Relaxed point defects in CuNb3O8 (P21/c)

Each is one defect in a periodic cell, named by the atoms that it adds and removes. Nearby atoms may have rearranged, and its site needn't be the most stable one. Unless it was free, the lattice is the bulk crystal's, which may come from another functional.

Nb in place of one O atom (Cu8Nb25O63, charge +7), loosely relaxed in r2SCAN:
96
Lattice="7.5227 -5.0467 -0.0145 7.5227 5.0467 -0.0145 2.9837 0 14.6112" pbc="T T T"
O 6.256 -2.084 0.617
O 2.481 -0.485 0.581
O 9.998 -0.502 0.575
O 6.201 2.919 0.633
Nb 5.274 1.229 1.036
Nb 12.875 1.3 1.003
Cu 8.998 -3.803 1.142
Cu 9.014 1.285 1.158
O 14.665 0.432 1.433
O 7.156 0.451 1.41
O 11.111 2.13 1.372
O 3.578 2.15 1.413
Nb 10.654 -1.277 2.335
Nb 6.972 -1.212 2.287
O 4.759 -0.34 2.276
O 12.308 -0.318 2.252
O 8.583 3.047 2.257
Nb 6.878 3.759 2.254
O 8.613 -2.07 2.351
Nb 3.094 -1.36 2.388
O 5.793 -2.812 3.033
O 9.634 0.349 3.083
O 2.074 0.393 3.059
O 5.825 2.149 3.151
O 10.592 2.865 4.1
O 10.692 -2.09 4.159
O 6.82 -0.509 4.226
O 14.323 -0.394 4.267
Nb 9.791 -3.725 4.603
Nb 5.762 1.109 4.746
Nb 13.368 1.417 4.673
Nb 9.852 1.099 4.78
O 7.981 1.924 4.906
O 4.028 0.415 5.033
O 11.745 0.495 5.054
O 7.897 -3.122 5.276
Nb 7.416 3.509 5.747
O 9.121 -0.467 5.796
O 9.045 4.758 5.789
O 5.606 -2.22 5.915
O 5.615 2.791 5.854
Cu 3.722 -1.309 6.147
Cu 11.513 -1.193 6.142
Nb 7.398 -1.131 6.227
O 6.506 0.452 6.66
O 10.103 2.087 6.659
O 10.095 -3.255 6.847
Nb 8.315 -4.108 7.269
O 14.943 -0.893 7.569
O 7.685 -2.29 7.819
O 4.06 -0.401 7.926
O 11.448 -0.363 7.956
Nb 10.404 1.247 8.315
Nb 11.038 -3.754 8.534
Cu 6.804 1.222 8.544
O 8.724 0.257 8.603
O 12.231 2.159 8.57
O 12.637 -2.754 8.662
O 9.104 -4.551 8.929
Cu 13.765 1.344 9.217
O 9.922 2.896 9.44
O 10.141 -2.108 9.558
O 6.402 -0.657 9.557
Nb 4.674 -1.316 9.712
Nb 12.094 -1.102 9.79
O 13.878 -0.485 9.78
Nb 8.272 3.824 9.845
Nb 8.409 -1.264 9.851
O 7.405 2.099 10.325
O 3.767 0.412 10.396
O 11.071 0.462 10.404
O 7.491 -2.926 10.504
O 12.161 -2.137 11.441
O 16.021 -0.407 11.449
O 12.165 2.861 11.438
O 8.481 -0.367 11.463
Nb 7.404 1.328 12.117
Nb 11.132 -3.77 12.231
Nb 14.96 1.304 12.242
O 9.453 -3.016 12.339
O 5.786 0.342 12.305
O 13.29 0.374 12.336
Nb 11.082 1.301 12.257
O 9.394 2.057 12.33
O 14.433 -2.154 13.087
O 6.947 -2.161 13.192
O 3.4 -0.399 13.161
O 10.91 -0.391 13.163
Cu 9.053 -1.229 13.386
Cu 9.072 3.78 13.403
Nb 5.196 -1.26 13.513
Nb 12.702 -1.272 13.483
O 11.837 -2.94 13.928
O 11.817 2.135 13.935
O 15.618 0.414 13.986
O 8.023 0.475 13.981

Nb in place of one O atom (Cu8Nb25O63, charge -1), loosely relaxed in r2SCAN:
96
Lattice="7.5227 -5.0467 -0.0145 7.5227 5.0467 -0.0145 2.9837 0 14.6112" pbc="T T T"
O 10.005 -0.489 0.55
O 6.247 -2.109 0.616
O 2.473 -0.493 0.567
O 6.214 2.929 0.668
Nb 5.33 1.271 1.116
Nb 12.906 1.314 1.129
Cu 8.994 -3.819 1.164
Cu 8.961 1.228 1.162
O 7.125 0.369 1.393
O 14.677 0.359 1.413
O 11.124 2.122 1.405
O 3.594 2.157 1.457
O 8.618 2.993 2.238
O 8.628 -2.035 2.259
O 4.752 -0.378 2.256
O 12.304 -0.37 2.252
Nb 6.927 -1.291 2.402
Nb 10.624 -1.254 2.397
Nb 6.926 3.748 2.419
Nb 3.095 -1.362 2.458
O 5.891 -2.885 3.069
O 2.083 0.341 3.09
O 9.642 0.379 3.115
O 5.908 2.127 3.122
O 10.722 -2.068 4.136
O 6.94 -0.358 4.132
O 10.627 2.937 4.142
O 14.353 -0.441 4.188
Nb 9.893 -3.788 4.685
O 8.016 -2.926 4.847
Nb 9.758 1.133 4.87
O 4.223 0.538 4.969
O 11.703 0.603 5.033
Nb 5.969 1.274 4.973
Nb 13.547 1.289 5.023
O 8.07 2.165 5.004
O 5.493 -1.977 5.702
O 9.109 -0.395 5.821
O 1.722 -0.315 5.896
O 5.617 2.911 5.9
Cu 11.411 -1.162 6.036
Cu 3.692 -1.274 6.104
Nb 7.36 -1.321 6.079
Nb 7.445 3.803 6.174
O 6.54 0.44 6.665
O 10.299 -2.983 6.75
O 10.242 2.033 6.761
Nb 8.187 -3.744 6.875
Cu 13.353 0.541 7.619
O 3.969 -0.416 7.949
O 7.722 3.068 7.911
O 7.702 -1.96 7.959
O 11.48 -0.355 7.967
Nb 10.424 1.269 8.446
Nb 10.731 -3.8 8.45
Cu 6.789 1.277 8.481
O 8.865 -4.617 8.746
O 12.467 -2.852 8.728
O 12.362 2.116 8.69
O 8.784 0.382 8.772
O 10.068 -2.125 9.613
O 6.319 -0.472 9.612
O 13.847 -0.481 9.601
O 10.01 2.926 9.579
Nb 4.682 -1.323 9.689
Nb 8.295 -1.36 9.76
Nb 12.147 -1.223 9.751
Nb 8.293 3.861 9.753
O 3.64 0.378 10.427
O 11.119 0.407 10.44
O 7.377 2.182 10.481
O 7.39 -2.884 10.563
O 15.921 -0.353 11.438
O 8.374 -0.35 11.425
O 12.157 -2.15 11.474
O 12.161 2.895 11.468
Nb 7.437 1.262 12.137
Nb 11.115 -3.809 12.206
Nb 11.104 1.278 12.23
Nb 14.95 1.271 12.238
O 9.447 -3.019 12.343
O 5.731 0.376 12.35
O 13.267 0.363 12.337
O 9.421 2.05 12.336
O 14.437 -2.145 13.144
O 6.929 -2.14 13.195
O 3.358 -0.404 13.186
O 10.901 -0.39 13.165
Cu 9.047 -1.223 13.417
Cu 9.021 3.797 13.45
Nb 5.193 -1.278 13.519
Nb 12.72 -1.315 13.499
O 11.813 -2.949 13.944
O 11.817 2.115 13.944
O 8.037 0.52 14.02
O 15.587 0.493 14.034

Nb in place of one O atom (Cu8Nb25O63, charge -3), loosely relaxed in r2SCAN:
96
Lattice="7.5227 -5.0467 -0.0145 7.5227 5.0467 -0.0145 2.9837 0 14.6112" pbc="T T T"
O 6.246 -2.116 0.615
O 2.479 -0.505 0.571
O 9.991 -0.486 0.551
O 6.206 2.904 0.633
Nb 5.314 1.257 1.134
Nb 12.894 1.311 1.131
Cu 9.009 -3.809 1.167
Cu 8.949 1.208 1.153
O 7.118 0.348 1.398
O 14.693 0.352 1.364
O 11.134 2.124 1.421
O 3.599 2.148 1.462
O 12.319 -0.39 2.227
O 8.631 2.965 2.219
O 8.625 -2.032 2.264
O 4.762 -0.404 2.263
Nb 6.908 -1.314 2.421
Nb 10.601 -1.229 2.397
Nb 6.939 3.736 2.351
Nb 3.075 -1.346 2.479
O 5.908 -2.925 3.064
O 2.105 0.337 3.116
O 9.684 0.392 3.135
O 5.92 2.126 3.105
O 10.706 -2.065 4.114
O 14.402 -0.453 4.093
O 6.953 -0.343 4.119
O 10.629 2.935 4.153
Nb 9.898 -3.768 4.737
O 7.995 -2.957 4.872
Nb 9.715 1.16 4.91
O 4.239 0.533 4.969
Nb 13.533 1.185 5.041
Nb 5.973 1.298 4.98
O 8.067 2.148 5.032
O 11.706 0.572 5.053
O 5.519 -1.983 5.703
O 9.122 -0.401 5.823
O 1.724 -0.307 5.93
O 5.586 2.928 5.886
Cu 3.71 -1.284 6.115
Nb 7.327 -1.318 6.051
Cu 11.372 -1.165 6.068
Nb 7.368 3.948 6.094
O 10.377 -2.924 6.722
O 6.542 0.464 6.671
O 10.257 2.024 6.765
Nb 8.27 -3.696 6.938
Cu 13.404 0.601 7.675
O 7.695 -1.889 7.945
O 7.674 3.079 7.896
O 3.972 -0.409 7.953
O 11.504 -0.337 7.987
Nb 10.71 -3.792 8.448
Cu 6.789 1.287 8.466
Nb 10.436 1.269 8.465
O 12.475 -2.84 8.739
O 12.389 2.129 8.704
O 8.894 -4.613 8.801
O 8.808 0.382 8.773
O 10.082 -2.108 9.617
O 6.316 -0.451 9.624
O 13.822 -0.452 9.62
O 10.037 2.919 9.586
Nb 8.257 3.799 9.626
Nb 8.281 -1.385 9.745
Nb 4.679 -1.309 9.692
Nb 12.143 -1.229 9.754
O 3.651 0.392 10.436
O 11.12 0.424 10.45
O 7.372 2.165 10.486
O 7.354 -2.889 10.554
O 15.851 -0.377 11.39
O 8.371 -0.342 11.414
O 12.151 -2.145 11.495
O 12.157 2.907 11.476
Nb 7.454 1.247 12.143
Nb 11.114 -3.825 12.22
Nb 14.982 1.19 12.184
Nb 11.106 1.277 12.243
O 9.439 -3.026 12.33
O 9.416 2.053 12.349
O 5.73 0.378 12.364
O 13.239 0.374 12.358
O 14.414 -2.14 13.145
O 6.936 -2.144 13.183
O 3.359 -0.411 13.182
O 10.87 -0.391 13.168
Cu 9.021 -1.245 13.416
Cu 9.019 3.794 13.429
Nb 5.245 -1.299 13.51
Nb 12.711 -1.317 13.489
O 11.814 2.117 13.95
O 11.799 -2.949 13.952
O 8.03 0.513 14.033
O 15.579 0.494 14.031

Nb in place of one O atom (Cu8Nb25O63, charge +2, atomic moments summing to 0.9 μB), relaxed in r2SCAN:
96
Lattice="7.5227 -5.0467 -0.0145 7.5227 5.0467 -0.0145 2.9837 0 14.6112" pbc="T T T"
O 6.228 -2.123 0.63
O 2.48 -0.516 0.589
O 9.984 -0.487 0.572
O 6.201 2.922 0.655
Nb 12.875 1.256 1.032
Nb 5.31 1.27 1.089
Cu 8.993 -3.826 1.16
Cu 8.968 1.22 1.154
O 7.126 0.376 1.413
O 14.664 0.364 1.383
O 3.57 2.14 1.433
O 11.125 2.109 1.414
O 12.29 -0.359 2.244
O 8.615 2.961 2.249
O 8.615 -2.054 2.289
Nb 6.929 -1.285 2.349
O 4.747 -0.38 2.271
Nb 3.107 -1.37 2.421
Nb 10.63 -1.29 2.384
Nb 6.941 3.751 2.373
O 5.876 -2.911 3.095
O 2.047 0.306 3.074
O 9.613 0.35 3.136
O 5.869 2.132 3.123
O 10.716 -2.15 4.11
O 14.406 -0.411 4.132
O 10.654 2.881 4.148
O 6.849 -0.406 4.156
Nb 9.81 -3.815 4.656
Nb 9.714 1.207 4.8
Nb 13.337 1.226 4.798
Nb 5.82 1.245 4.882
O 8.047 -2.894 5.029
O 4.123 0.433 5.044
O 11.668 0.446 4.996
O 7.978 2.097 4.975
O 5.635 -2.195 5.824
O 9.196 -0.383 5.853
O 5.6 2.899 5.863
O 9.137 4.701 5.879
Cu 3.805 -1.325 6.147
Nb 7.439 -1.163 6.065
Nb 7.45 3.657 6.146
Cu 11.32 -1.271 6.174
O 14.134 0.391 6.559
O 6.516 0.458 6.635
O 10.282 2.017 6.705
O 10.276 -2.984 6.761
Nb 8.372 -3.683 7.054
O 7.734 3.054 7.873
O 3.971 -0.452 7.965
O 11.475 -0.382 7.978
Cu 6.651 -2.377 8.306
Nb 10.522 1.24 8.388
Nb 10.791 -3.838 8.529
Cu 6.778 1.277 8.473
O 12.496 -2.834 8.73
O 8.788 0.311 8.674
O 12.34 2.149 8.714
O 8.857 -4.654 8.799
O 10.047 -2.143 9.574
O 6.339 -0.58 9.572
O 10.015 2.879 9.58
Nb 12.214 -1.177 9.732
O 13.912 -0.508 9.671
Nb 4.61 -1.289 9.794
Nb 8.32 3.825 9.818
Nb 8.431 -1.201 9.867
O 11.093 0.392 10.434
O 7.387 2.116 10.439
O 7.39 -2.836 10.491
O 3.638 0.386 10.459
O 12.149 -2.142 11.472
O 15.967 -0.372 11.48
O 8.438 -0.348 11.538
O 12.153 2.868 11.497
Nb 14.921 1.292 12.119
Nb 7.391 1.323 12.169
Nb 11.066 1.251 12.236
Nb 11.109 -3.762 12.263
O 9.416 -3.018 12.324
O 5.747 0.343 12.329
O 13.246 0.361 12.313
O 9.401 2.054 12.351
O 6.927 -2.18 13.187
O 14.428 -2.137 13.154
O 3.387 -0.391 13.196
O 10.873 -0.401 13.195
Cu 9.005 -1.247 13.435
Cu 9.056 3.806 13.435
Nb 5.197 -1.3 13.529
Nb 12.697 -1.272 13.495
O 11.806 2.103 13.942
O 11.813 -2.931 13.961
O 8.009 0.496 14.028
O 15.552 0.47 13.985

Nb in place of one O atom (Cu8Nb25O63, charge +4, atomic moments summing to 0.9 μB), loosely relaxed in r2SCAN:
96
Lattice="7.5227 -5.0467 -0.0145 7.5227 5.0467 -0.0145 2.9837 0 14.6112" pbc="T T T"
O 6.27 -2.105 0.64
O 2.514 -0.494 0.56
O 9.996 -0.516 0.575
O 6.215 2.895 0.631
Nb 5.306 1.22 1.042
Cu 9.03 -3.814 1.132
Cu 8.998 1.236 1.146
Nb 12.913 1.291 1.074
O 7.143 0.39 1.426
O 14.707 0.376 1.383
O 3.603 2.141 1.43
O 11.154 2.122 1.4
O 12.315 -0.363 2.227
O 8.629 3.004 2.219
O 8.642 -2.076 2.335
O 4.778 -0.375 2.272
Nb 6.931 3.742 2.282
Nb 3.116 -1.36 2.406
Nb 6.97 -1.278 2.358
Nb 10.66 -1.294 2.383
O 2.096 0.367 3.046
O 5.929 -2.91 3.093
O 9.641 0.356 3.091
O 5.847 2.129 3.118
O 14.321 -0.402 4.119
O 10.648 2.908 4.122
O 10.698 -2.093 4.175
O 6.878 -0.463 4.226
Nb 9.791 -3.776 4.631
Nb 5.805 1.163 4.775
Nb 9.723 1.204 4.766
Nb 13.386 1.327 4.865
O 7.987 2.108 4.87
O 4.095 0.428 4.999
O 11.686 0.555 5.026
O 7.982 -3.013 5.21
O 9.176 -0.393 5.817
O 9.081 4.748 5.752
O 5.652 -2.15 5.939
O 5.489 2.792 5.858
Nb 7.222 3.684 5.852
Cu 3.768 -1.323 6.125
Cu 11.373 -1.168 6.098
Nb 7.437 -1.115 6.233
O 6.563 0.503 6.66
O 10.139 2.082 6.677
O 10.086 -3.23 6.795
Nb 8.147 -4.139 7.137
O 7.54 3.996 7.725
O 7.743 -2.21 7.806
O 4.038 -0.418 7.911
O 11.434 -0.367 7.951
Nb 10.403 1.25 8.324
Nb 10.927 -3.77 8.453
O 8.717 0.282 8.616
Cu 6.78 1.252 8.552
O 12.24 2.149 8.587
O 12.568 -2.797 8.669
O 9.067 -4.554 8.88
Cu 13.71 1.281 9.309
O 6.376 -0.644 9.549
O 9.931 2.891 9.463
O 10.105 -2.126 9.556
Nb 4.651 -1.303 9.7
Nb 12.061 -1.155 9.749
Nb 8.377 -1.281 9.814
O 13.839 -0.557 9.824
Nb 8.283 3.869 9.786
O 7.411 2.1 10.321
O 3.725 0.397 10.391
O 11.065 0.44 10.421
O 7.466 -2.923 10.512
O 8.457 -0.368 11.429
O 15.993 -0.368 11.422
O 12.156 2.861 11.432
O 12.134 -2.141 11.451
Nb 7.418 1.332 12.091
Nb 11.13 -3.776 12.203
Nb 11.085 1.293 12.247
O 9.457 -3.003 12.342
O 5.783 0.352 12.291
Nb 14.974 1.293 12.265
O 9.401 2.064 12.325
O 13.292 0.383 12.356
O 14.434 -2.146 13.072
O 6.946 -2.14 13.169
O 3.396 -0.401 13.155
O 10.906 -0.389 13.171
Cu 9.057 -1.225 13.414
Cu 9.06 3.798 13.419
Nb 5.198 -1.26 13.503
Nb 12.702 -1.285 13.491
O 11.84 -2.955 13.925
O 11.827 2.131 13.935
O 15.621 0.449 14.012
O 8.031 0.488 13.97

Nb in place of one O atom (Cu8Nb25O63, charge -2, atomic moments summing to 0.9 μB), loosely relaxed in r2SCAN:
96
Lattice="7.5227 -5.0467 -0.0145 7.5227 5.0467 -0.0145 2.9837 0 14.6112" pbc="T T T"
O 6.248 -2.111 0.616
O 2.481 -0.503 0.568
O 9.992 -0.489 0.556
O 6.213 2.916 0.648
Nb 5.322 1.266 1.124
Nb 12.907 1.313 1.126
Cu 9.007 -3.811 1.162
Cu 8.955 1.213 1.154
O 7.119 0.356 1.398
O 14.688 0.359 1.386
O 11.128 2.114 1.409
O 3.598 2.153 1.46
O 12.314 -0.38 2.239
O 8.627 2.974 2.224
O 8.626 -2.033 2.263
O 4.757 -0.391 2.26
Nb 6.919 -1.303 2.419
Nb 10.615 -1.237 2.399
Nb 6.939 3.742 2.38
Nb 3.094 -1.366 2.461
O 5.897 -2.905 3.067
O 2.086 0.329 3.094
O 9.666 0.382 3.137
O 5.916 2.129 3.111
O 10.71 -2.076 4.121
O 14.388 -0.452 4.133
O 6.946 -0.344 4.126
O 10.625 2.936 4.146
Nb 9.887 -3.792 4.694
O 8.016 -2.931 4.859
Nb 9.732 1.152 4.9
O 4.226 0.541 4.966
Nb 13.541 1.235 5.039
Nb 5.966 1.299 4.977
O 8.065 2.151 5.024
O 11.705 0.583 5.063
O 5.503 -1.969 5.676
O 9.118 -0.401 5.831
O 1.718 -0.306 5.909
O 5.578 2.929 5.893
Cu 11.329 -1.19 6.05
Cu 3.703 -1.271 6.11
Nb 7.335 -1.319 6.061
Nb 7.382 3.896 6.14
O 10.335 -2.962 6.745
O 6.535 0.457 6.664
O 10.253 2.033 6.765
Nb 8.213 -3.725 6.901
Cu 13.374 0.578 7.663
O 7.692 3.061 7.911
O 7.685 -1.927 7.953
O 3.985 -0.411 7.952
O 11.489 -0.347 7.979
Nb 10.744 -3.793 8.448
Cu 6.786 1.274 8.474
Nb 10.428 1.27 8.457
O 12.478 -2.845 8.747
O 12.38 2.121 8.699
O 8.911 -4.599 8.782
O 8.799 0.377 8.771
O 10.075 -2.116 9.611
O 6.319 -0.455 9.623
O 13.829 -0.458 9.615
O 10.029 2.927 9.582
Nb 8.284 -1.377 9.75
Nb 4.685 -1.322 9.695
Nb 8.273 3.836 9.657
Nb 12.138 -1.214 9.761
O 3.656 0.387 10.431
O 11.115 0.424 10.449
O 7.387 2.18 10.489
O 7.362 -2.888 10.553
O 15.874 -0.365 11.398
O 8.377 -0.348 11.419
O 12.153 -2.143 11.488
O 12.162 2.901 11.476
Nb 7.452 1.257 12.139
Nb 11.114 -3.822 12.214
Nb 14.971 1.215 12.198
Nb 11.106 1.278 12.248
O 9.442 -3.025 12.329
O 9.421 2.054 12.349
O 5.738 0.379 12.357
O 13.249 0.368 12.354
O 14.424 -2.141 13.147
O 6.942 -2.143 13.188
O 3.365 -0.409 13.181
O 10.88 -0.394 13.17
Cu 9.029 -1.241 13.414
Cu 9.032 3.796 13.433
Nb 5.238 -1.292 13.511
Nb 12.715 -1.319 13.496
O 11.806 -2.952 13.949
O 11.822 2.117 13.949
O 8.035 0.517 14.026
O 15.588 0.491 14.03

Nb in place of one Cu atom (Cu7Nb25O64, charge +4), loosely relaxed in r2SCAN:
96
Lattice="7.5227 -5.0467 -0.0145 7.5227 5.0467 -0.0145 2.9837 0 14.6112" pbc="T T T"
O 6.236 -2.119 0.646
O 9.997 -0.517 0.573
O 2.437 -0.369 0.575
O 6.155 2.943 0.669
Nb 8.986 -3.786 1.127
Cu 8.946 1.236 1.14
Nb 5.281 1.276 1.061
Nb 12.768 1.343 1.073
O 7.267 -4.637 1.383
O 7.107 0.383 1.395
O 3.44 2.1 1.405
O 11.07 2.2 1.355
O 8.598 -2.137 2.231
O 12.36 -0.363 2.233
O 8.608 3.026 2.243
O 4.774 -0.4 2.264
Nb 6.864 -1.219 2.41
Nb 3.084 -1.318 2.531
Nb 10.646 -1.197 2.479
Nb 6.879 3.664 2.455
O 5.88 -2.913 3.089
O 9.614 0.345 3.122
O 2.092 0.414 3.052
O 5.872 2.109 3.124
O 10.682 -2.177 4.066
O 6.887 -0.381 4.15
O 14.417 -0.372 4.099
O 10.681 2.863 4.136
Nb 9.67 -3.816 4.884
Nb 9.648 1.168 4.906
Nb 13.349 1.236 4.868
O 8.015 -2.887 5.009
O 4.14 0.448 4.999
O 11.675 0.451 4.976
Nb 5.824 1.221 4.952
O 8.009 2.144 5.012
O 9.161 -0.417 5.837
O 9.172 4.655 5.768
O 5.622 -2.151 5.853
O 5.633 2.907 5.854
Cu 3.773 -1.305 6.146
Cu 11.313 -1.291 6.136
Nb 7.407 -1.287 6.234
Nb 7.434 3.787 6.209
O 6.542 0.395 6.645
O 14.081 0.404 6.587
O 10.306 -3.012 6.657
O 10.312 2.009 6.682
O 7.72 -2.055 7.89
O 7.724 3.014 7.873
O 3.946 -0.399 7.967
O 11.477 -0.415 7.971
Nb 10.57 -3.791 8.369
Nb 10.576 1.23 8.386
Cu 6.716 1.292 8.491
Cu 14.255 1.256 8.464
O 8.847 -4.677 8.71
O 12.376 -2.914 8.737
O 8.839 0.373 8.712
O 12.406 2.126 8.709
O 10.013 -2.164 9.571
O 6.345 -0.491 9.577
O 13.867 -0.494 9.569
O 10.025 2.879 9.563
Nb 4.668 -1.277 9.665
Nb 12.182 -1.253 9.705
Nb 8.36 3.831 9.743
Nb 8.359 -1.195 9.755
O 7.375 -2.885 10.439
O 3.57 0.37 10.421
O 11.129 0.391 10.425
O 7.357 2.157 10.433
O 15.928 -0.366 11.428
O 12.161 -2.134 11.528
O 8.412 -0.356 11.46
O 12.144 2.955 11.498
Nb 11.144 -3.814 12.107
Nb 7.422 1.303 12.106
Nb 15.058 1.333 12.094
Nb 11.074 1.286 12.177
O 9.461 -3.001 12.332
O 5.72 0.405 12.331
O 13.308 0.433 12.334
O 9.399 2.068 12.337
O 6.934 -2.121 13.153
O 14.437 -2.147 13.162
O 10.932 -0.358 13.164
O 3.399 -0.324 13.23
Nb 5.212 -1.34 13.432
Cu 9.114 -1.231 13.43
Nb 12.819 -1.138 13.424
Cu 9.084 3.834 13.449
O 11.809 2.135 13.944
O 11.837 -2.913 14.048
O 8.017 0.49 14.022
O 15.592 0.512 14.028

Nb in place of one Cu atom (Cu7Nb25O64, charge +3, atomic moments summing to 0.9 μB), loosely relaxed in r2SCAN:
96
Lattice="7.5227 -5.0467 -0.0145 7.5227 5.0467 -0.0145 2.9837 0 14.6112" pbc="T T T"
O 6.236 -2.121 0.649
O 9.995 -0.523 0.573
O 2.478 -0.395 0.56
O 6.158 2.943 0.664
Cu 8.944 1.235 1.141
Nb 5.281 1.275 1.057
Nb 12.78 1.332 1.069
Nb 8.998 -3.788 1.156
O 7.231 -4.636 1.386
O 7.099 0.392 1.402
O 3.455 2.096 1.428
O 11.079 2.184 1.362
O 12.344 -0.365 2.232
O 8.607 3.033 2.236
O 8.588 -2.1 2.255
O 4.771 -0.396 2.262
Nb 6.867 -1.226 2.412
Nb 6.882 3.69 2.435
Nb 3.081 -1.317 2.51
Nb 10.627 -1.198 2.474
O 5.871 -2.915 3.098
O 2.113 0.419 3.074
O 9.613 0.36 3.124
O 5.87 2.125 3.121
O 10.672 -2.172 4.07
O 14.414 -0.37 4.106
O 10.669 2.869 4.125
O 6.885 -0.372 4.156
Nb 9.671 -3.807 4.885
Nb 5.825 1.233 4.937
Nb 9.651 1.178 4.902
Nb 13.351 1.238 4.864
O 8.011 -2.887 5.014
O 4.143 0.457 5.007
O 11.672 0.456 4.977
O 8.009 2.149 5.009
O 9.156 -0.41 5.835
O 9.173 4.657 5.781
O 5.62 -2.148 5.855
O 5.634 2.91 5.855
Cu 3.771 -1.301 6.143
Cu 11.315 -1.287 6.138
Nb 7.401 -1.275 6.229
Nb 7.438 3.795 6.205
O 6.539 0.403 6.643
O 14.079 0.406 6.592
O 10.305 -3.009 6.667
O 10.312 2.014 6.683
O 7.72 -2.048 7.886
O 7.726 3.016 7.87
O 3.949 -0.399 7.966
O 11.478 -0.412 7.968
Nb 10.575 -3.796 8.377
Nb 10.576 1.231 8.388
Cu 6.717 1.292 8.49
Cu 14.257 1.261 8.461
O 8.851 -4.675 8.715
O 12.381 -2.91 8.734
O 8.842 0.375 8.714
O 12.407 2.13 8.706
O 10.018 -2.162 9.57
O 6.348 -0.49 9.577
O 13.87 -0.491 9.562
O 10.028 2.882 9.561
Nb 4.669 -1.277 9.674
Nb 12.183 -1.251 9.705
Nb 8.358 3.827 9.743
Nb 8.358 -1.203 9.754
O 7.376 -2.888 10.439
O 3.582 0.37 10.422
O 11.136 0.393 10.419
O 7.362 2.156 10.434
O 15.928 -0.373 11.424
O 12.16 -2.134 11.514
O 8.416 -0.365 11.453
O 12.148 2.948 11.49
Nb 11.14 -3.811 12.124
Nb 7.428 1.298 12.112
Nb 15.035 1.321 12.098
Nb 11.081 1.284 12.185
O 9.451 -3.01 12.33
O 5.723 0.403 12.33
O 13.304 0.408 12.33
O 9.405 2.067 12.335
O 6.932 -2.132 13.147
O 14.432 -2.166 13.165
O 10.923 -0.361 13.158
O 3.398 -0.335 13.228
Nb 5.219 -1.328 13.448
Cu 9.118 -1.245 13.425
Nb 12.797 -1.176 13.437
Cu 9.084 3.831 13.45
O 11.815 2.125 13.936
O 11.828 -2.923 14.015
O 8.031 0.48 14.013
O 15.584 0.504 14.021
